Tetragonal CuAl2PSe2 from first principles

This crystal was derived from CuIn2PSe2 (I-4m2; itself a constructed crystal) by replacing In by Al.

Method
Structure relaxed by r2SCAN in our DFT code. Also run on that structure: the hybrid HSE06 (our DFT code). Relaxed separately: PBEsol (our DFT code) and the machine-learned potential SevenNet-0.

Computing times, on virtual CPUs of a shared AMD EPYC server
Method | k-points | One run
r2SCAN (our DFT code) | 7×7×7 | 42 s on 1 CPU
r2SCAN (VASP) | 7×7×7 | not given
PBEsol (our DFT code) | 7×7×7 | 26 s on 1 CPU
rMGGAC (VASP) | 7×7×7 | not given
HISS (our DFT code) | 4×4×4 | 73 s on 1 CPU
HSE06 (our DFT code) | 4×4×4 | 65 s on 1 CPU
SevenNet-0 | n/a | under 1 s on 1 CPU
One run is the wall time to compute the 6-atom cell from scratch, at fixed geometry with those k-points, plus any analysis of its bands, orbitals and charges, which differs between methods.

The formation energy's elemental references include orthorhombic P.

Structure
The crystal is tetragonal, I-4m2 (No. 119), with a = 3.898 Å, c = 16.774 Å. Its sites are P 2c (0, 1/2, 1/4); Cu 2a (0, 0, 0); Se 4f (1/2, 0, 0.0841); Al 4e (0, 0, 0.3306). Al has 2 P at 2.37 and 2 Se at 2.42 Å; Cu has 4 Se at 2.41 Å.

Properties
Property | r2SCAN | HSE06 | PBEsol | SevenNet-0
Band gap (eV) | 1.32 | 2.06 | 0.92 | n/a
Formation energy (eV/atom) | −0.744 | n/a | −0.585 | −0.638
Volume per atom (Å³) | 21.23 | n/a | 20.99 | 21.68
Bulk modulus (GPa) | n/a | n/a | 78 | 70
Harmonic-mean hole mass (m_e) | 0.55 | n/a | 0.41 | n/a
Shear modulus (GPa) | n/a | n/a | 33 | 24
Debye temperature from elasticity (K) | n/a | n/a | 345 | 298
Highest TO phonon at Γ (cm⁻¹) | n/a | n/a | 431 | 391

In r2SCAN the gap is nearly direct; the valence edge is mainly Cu d and Se p.

Stability
At 0 K, PBEsol finds no imaginary vibration at the zone centre.